Relaxed structures: Pm-3m Sr3BiN(110) on C2/m As2Te3(001)

4 cells of Sr3BiN(110) on 5 of As2Te3(001), with [1-12] along [1-50]; the film is strained by −0.5% and −3.5% in the plane and +1.1% along its normal. The learned potential PET-MAD placed the film on the substrate, for up to three pairs of terminations. DFT then relaxed up to 6 Å on each side of the interface, with the rest of the substrate held and the rest of the film rigid, and the same atoms of each slab alone.

The interface (60 As, 24 Bi, 24 N, 72 Sr and 90 Te atoms), relaxed in r2SCAN+rVV10:
270
Lattice="-10.0541 -7.3267 0 10.0541 -7.3267 0 0 0 67.2" pbc="T T F"
As -6.018 -7.676 7.592
As -1.996 -7.676 7.592
As 2.025 -7.676 7.592
As 6.047 -7.676 7.592
As 0.014 -0.349 7.592
Te 0.003 -12.551 8.439
Te -6.029 -5.224 8.439
Te -2.008 -5.224 8.439
Te 2.014 -5.224 8.439
Te 6.036 -5.224 8.439
Te -8.029 -8.746 9.029
Te -4.008 -8.746 9.029
Te 0.014 -8.746 9.029
Te 4.036 -8.746 9.029
Te 8.057 -8.746 9.029
As -8.047 -6.027 10.408
As -4.025 -6.027 10.408
As -0.003 -6.027 10.408
As 4.018 -6.027 10.408
As 8.04 -6.027 10.408
Te -2.01 -10.848 11.505
Te 2.012 -10.848 11.505
Te -4.021 -3.521 11.505
Te 0.001 -3.521 11.505
Te 4.022 -3.521 11.505
Te -0.002 -14.357 12.161
Te -6.034 -7.03 12.161
Te -2.012 -7.03 12.161
Te 2.009 -7.03 12.161
Te 6.031 -7.03 12.161
As 0 -11.829 13.257
As -6.032 -4.503 13.257
As -2.011 -4.503 13.257
As 2.011 -4.503 13.257
As 6.032 -4.503 13.257
Te -4.022 -9.211 14.716
Te 0 -9.211 14.716
Te 4.022 -9.211 14.716
Te -2.011 -1.884 14.716
Te 2.011 -1.884 14.716
Te -2.011 -12.734 15.188
Te 2.011 -12.734 15.188
Te -4.022 -5.407 15.188
Te 0 -5.407 15.188
Te 4.022 -5.407 15.188
As -2.011 -10.3 16.215
As 2.011 -10.3 16.215
As -4.022 -2.974 16.215
As 0 -2.974 16.215
As 4.022 -2.974 16.215
As 0 -14.109 17.468
As -6.032 -6.782 17.468
As -2.011 -6.782 17.468
As 2.011 -6.782 17.468
As 6.032 -6.782 17.468
Te -4.022 -11.675 18.495
Te 0 -11.675 18.495
Te 4.022 -11.675 18.495
Te -2.011 -4.349 18.495
Te 2.011 -4.349 18.495
Te -8.043 -7.872 18.966
Te -4.022 -7.872 18.966
Te 0 -7.872 18.966
Te 4.022 -7.872 18.966
Te 8.043 -7.872 18.966
As -2.011 -12.58 20.426
As 2.011 -12.58 20.426
As -4.022 -5.253 20.426
As 0 -5.253 20.426
As 4.022 -5.253 20.426
Te -6.032 -10.048 21.511
Te -2.011 -10.048 21.511
Te 2.011 -10.048 21.511
Te 6.032 -10.048 21.511
Te 0 -2.721 21.511
Te 0 -13.552 22.161
Te -6.032 -6.225 22.161
Te -2.011 -6.225 22.161
Te 2.011 -6.225 22.161
Te 6.032 -6.225 22.161
As -4.022 -11.02 23.247
As 0 -11.02 23.247
As 4.022 -11.02 23.247
As -2.011 -3.693 23.247
As 2.011 -3.693 23.247
Te -8.043 -8.401 24.706
Te -4.022 -8.401 24.706
Te 0 -8.401 24.706
Te 4.022 -8.401 24.706
Te 8.043 -8.401 24.706
Te -2.011 -11.924 25.178
Te 2.011 -11.924 25.178
Te -4.022 -4.597 25.178
Te 0 -4.597 25.178
Te 4.022 -4.597 25.178
As -6.033 -9.491 26.204
As -2.011 -9.491 26.204
As 2.011 -9.491 26.204
As 6.032 -9.491 26.204
As 0 -2.164 26.204
As 0 -13.299 27.458
As -6.032 -5.972 27.458
As -2.011 -5.972 27.458
As 2.011 -5.972 27.458
As 6.032 -5.972 27.458
Te -4.022 -10.866 28.484
Te 0 -10.866 28.484
Te 4.022 -10.866 28.484
Te -2.011 -3.539 28.484
Te 2.011 -3.539 28.484
Te -8.043 -7.062 28.956
Te -4.022 -7.062 28.956
Te 0 -7.062 28.956
Te 4.022 -7.062 28.956
Te 8.043 -7.062 28.956
As -2.011 -11.77 30.416
As 2.011 -11.77 30.416
As -4.022 -4.444 30.416
As 0 -4.443 30.416
As 4.022 -4.444 30.416
Te 6.025 -9.257 31.441
Te -5.909 -9.274 31.531
Te 1.896 -9.263 31.501
Te 0.053 -1.939 31.464
Te -2.013 -9.317 31.645
Te 0.026 -12.793 32.145
Te 6.016 -5.487 32.132
Te -2.013 -5.45 32.171
Te 1.994 -5.356 32.214
Te -6.005 -5.332 32.223
As -4.096 -10.363 33.193
As 0.107 -10.34 33.204
As 4.261 -10.217 33.275
As 1.775 -2.935 33.307
As -2.008 -3.079 33.394
Te -3.931 -7.787 35.054
Te -0.043 -7.776 35.137
Te 2.151 -11.298 35.171
Te 3.916 -4.009 35.248
Te -0.061 -3.565 35.188
Te -3.962 -3.47 35.186
Te -1.96 -11.521 35.336
Te -7.343 -7.298 36.024
Te 3.423 -7.331 36.029
As -2.01 -9.118 36.245
As -5.573 -9.195 36.611
As 1.631 -9.202 36.646
Te 8.206 -7.671 36.707
Sr 0.461 -12.613 37.675
Sr -4.579 -5.519 37.709
Sr 0.912 -5.485 37.707
Sr 5.817 -5.331 37.661
As 0.296 -1.46 38.238
As 6.087 -8.828 38.268
Sr -1.83 -7.82 39.113
Sr -6.709 -7.782 39.286
Sr 3.014 -7.818 39.28
N -9.43 -7.574 39.503
N 5.728 -7.584 39.498
N -4.3 -7.258 39.523
N 0.622 -7.248 39.522
Bi -1.86 -3.592 39.51
Bi 3.17 -11.277 39.751
Bi 3.195 -3.934 39.769
Bi -1.858 -11.31 39.851
Sr 8.204 -7.309 39.974
Sr -4.298 -9.381 41.297
Sr 0.613 -9.394 41.311
Sr -4.338 -5.76 41.439
Sr 0.671 -5.767 41.445
Sr 0.822 -13.006 41.523
Sr 5.62 -9.464 41.501
Sr 5.541 -5.673 41.525
Sr 0.743 -2.142 41.491
N -4.366 -11.226 43.291
Sr -1.844 -11.198 43.3
N 0.683 -11.223 43.284
Sr 3.185 -11.178 43.338
Bi -6.854 -7.557 43.305
Bi 3.172 -7.562 43.309
Bi -1.839 -7.54 43.322
Sr -1.841 -3.874 43.315
N -4.345 -3.828 43.318
N 0.662 -3.827 43.316
Sr 3.187 -3.839 43.341
Bi 8.213 -7.55 43.357
Sr 0.672 -13.027 45.159
Sr -4.355 -9.363 45.159
Sr 0.672 -9.363 45.159
Sr 5.699 -9.363 45.159
Sr -4.355 -5.7 45.159
Sr 0.672 -5.7 45.159
Sr 5.699 -5.7 45.159
Sr 0.672 -2.037 45.159
Bi -1.841 -11.195 47.021
Bi 3.186 -11.195 47.021
N -9.382 -7.532 47.021
Sr -6.868 -7.532 47.021
N -4.355 -7.532 47.021
Sr -1.841 -7.532 47.021
N 0.672 -7.532 47.021
Sr 3.186 -7.532 47.021
N 5.699 -7.532 47.021
Sr 8.213 -7.532 47.021
Bi -1.841 -3.869 47.021
Bi 3.186 -3.868 47.021
Sr 0.672 -13.027 48.883
Sr -4.355 -9.363 48.883
Sr 0.672 -9.363 48.883
Sr 5.699 -9.363 48.883
Sr -4.355 -5.7 48.883
Sr 0.672 -5.7 48.883
Sr 5.699 -5.7 48.883
Sr 0.672 -2.037 48.883
N -4.355 -11.195 50.745
Sr -1.841 -11.195 50.745
N 0.672 -11.195 50.745
Sr 3.186 -11.195 50.745
Bi -6.868 -7.532 50.745
Bi -1.841 -7.532 50.745
Bi 3.186 -7.532 50.745
Bi 8.213 -7.532 50.745
N -4.355 -3.869 50.745
Sr -1.841 -3.869 50.745
N 0.672 -3.868 50.745
Sr 3.186 -3.868 50.745
Sr 0.672 -13.027 52.607
Sr -4.355 -9.363 52.607
Sr 0.672 -9.363 52.607
Sr 5.699 -9.363 52.607
Sr -4.355 -5.7 52.607
Sr 0.672 -5.7 52.607
Sr 5.699 -5.7 52.607
Sr 0.672 -2.037 52.607
Bi -1.841 -11.195 54.469
Bi 3.186 -11.195 54.469
N -9.382 -7.532 54.469
Sr -6.868 -7.532 54.469
N -4.355 -7.532 54.469
Sr -1.841 -7.532 54.469
N 0.672 -7.532 54.469
Sr 3.186 -7.532 54.469
N 5.699 -7.532 54.469
Sr 8.213 -7.532 54.469
Bi -1.841 -3.869 54.469
Bi 3.186 -3.868 54.469
Sr -4.353 -9.478 56.215
Sr 0.674 -9.478 56.215
Sr 5.701 -9.478 56.215
Sr 0.674 -2.151 56.215
Sr 0.675 -13.104 56.445
Sr -4.352 -5.777 56.445
Sr 0.675 -5.777 56.445
Sr 5.702 -5.777 56.445
Bi -6.865 -7.595 58.017
Bi -1.838 -7.594 58.017
Bi 3.189 -7.594 58.017
Bi 8.216 -7.594 58.017
N -4.354 -10.94 58.273
N 0.673 -10.94 58.273
N -4.354 -3.613 58.273
N 0.673 -3.613 58.273
Sr -1.839 -11.478 58.434
Sr 3.188 -11.478 58.434
Sr -1.839 -4.151 58.434
Sr 3.188 -4.151 58.434
Sr -4.354 -9.031 59.624
Sr 0.673 -9.031 59.624
Sr 5.7 -9.031 59.624
Sr 0.673 -1.705 59.624

The strained slab of Pm-3m Sr3BiN(110) alone (24 Bi, 24 N and 72 Sr atoms), relaxed in r2SCAN+rVV10:
120
Lattice="-10.0541 -7.3267 0 10.0541 -7.3267 0 0 0 34.56" pbc="T T F"
Sr 0.693 -12.667 6.544
Sr -4.335 -5.338 6.543
Sr 0.692 -5.34 6.543
Sr 5.719 -5.341 6.543
Sr -6.847 -7.788 7.806
Sr -1.823 -7.788 7.805
Sr 3.205 -7.786 7.808
Sr 8.233 -7.786 7.807
N -9.361 -7.256 7.922
N -4.334 -7.254 7.92
N 0.691 -7.255 7.921
N 5.719 -7.256 7.922
Bi -1.821 -11.28 8.145
Bi 3.206 -11.278 8.145
Bi -1.821 -3.951 8.144
Bi 3.206 -3.953 8.145
Sr -4.334 -9.458 9.731
Sr 0.692 -9.457 9.729
Sr 5.72 -9.457 9.727
Sr 0.693 -2.13 9.727
Sr 0.694 -13.146 9.964
Sr -4.334 -5.819 9.963
Sr 0.691 -5.82 9.963
Sr 5.72 -5.82 9.963
N -4.334 -11.178 11.694
Sr -1.82 -11.183 11.702
N 0.693 -11.178 11.694
Sr 3.207 -11.181 11.701
Bi -6.847 -7.588 11.695
Bi -1.821 -7.589 11.695
Bi 3.206 -7.588 11.695
Bi 8.234 -7.588 11.695
N -4.334 -3.852 11.694
Sr -1.821 -3.853 11.701
N 0.693 -3.852 11.694
Sr 3.206 -3.856 11.701
Sr 0.694 -13.026 13.545
Sr -4.334 -9.363 13.545
Sr 0.694 -9.363 13.545
Sr 5.721 -9.363 13.545
Sr -4.333 -5.699 13.545
Sr 0.694 -5.699 13.545
Sr 5.721 -5.699 13.545
Sr 0.693 -2.036 13.545
Bi -1.82 -11.194 15.407
Bi 3.207 -11.194 15.407
N -9.361 -7.531 15.407
Sr -6.847 -7.531 15.407
N -4.333 -7.531 15.407
Sr -1.82 -7.531 15.407
N 0.694 -7.531 15.407
Sr 3.207 -7.531 15.407
N 5.721 -7.531 15.407
Sr 8.234 -7.531 15.407
Bi -1.82 -3.868 15.407
Bi 3.207 -3.868 15.407
Sr 0.694 -13.026 17.269
Sr -4.334 -9.363 17.269
Sr 0.694 -9.363 17.269
Sr 5.721 -9.363 17.269
Sr -4.333 -5.699 17.269
Sr 0.694 -5.699 17.269
Sr 5.721 -5.699 17.269
Sr 0.693 -2.036 17.269
N -4.334 -11.194 19.131
Sr -1.82 -11.194 19.131
N 0.694 -11.194 19.131
Sr 3.207 -11.194 19.131
Bi -6.847 -7.531 19.131
Bi -1.82 -7.531 19.131
Bi 3.207 -7.531 19.131
Bi 8.234 -7.531 19.131
N -4.333 -3.868 19.131
Sr -1.82 -3.868 19.131
N 0.693 -3.868 19.131
Sr 3.207 -3.868 19.131
Sr 0.694 -13.026 20.993
Sr -4.334 -9.363 20.993
Sr 0.694 -9.363 20.993
Sr 5.721 -9.363 20.993
Sr -4.333 -5.699 20.993
Sr 0.694 -5.699 20.993
Sr 5.721 -5.699 20.993
Sr 0.693 -2.036 20.993
Bi -1.82 -11.194 22.855
Bi 3.207 -11.194 22.855
N -9.361 -7.531 22.855
Sr -6.847 -7.531 22.855
N -4.333 -7.531 22.855
Sr -1.82 -7.531 22.855
N 0.694 -7.531 22.855
Sr 3.207 -7.531 22.855
N 5.721 -7.531 22.855
Sr 8.234 -7.531 22.855
Bi -1.82 -3.868 22.855
Bi 3.207 -3.868 22.855
Sr -4.332 -9.477 24.6
Sr 0.695 -9.477 24.6
Sr 5.722 -9.477 24.6
Sr 0.695 -2.151 24.6
Sr 0.696 -13.103 24.83
Sr -4.33 -5.777 24.83
Sr 0.697 -5.777 24.83
Sr 5.724 -5.777 24.83
Bi -6.844 -7.594 26.402
Bi -1.817 -7.594 26.402
Bi 3.21 -7.594 26.402
Bi 8.237 -7.594 26.402
N -4.333 -10.939 26.659
N 0.694 -10.939 26.659
N -4.333 -3.612 26.659
N 0.694 -3.612 26.659
Sr -1.818 -11.477 26.82
Sr 3.209 -11.477 26.82
Sr -1.818 -4.15 26.82
Sr 3.209 -4.15 26.82
Sr -4.333 -9.031 28.009
Sr 0.694 -9.031 28.009
Sr 5.721 -9.031 28.009
Sr 0.694 -1.704 28.009
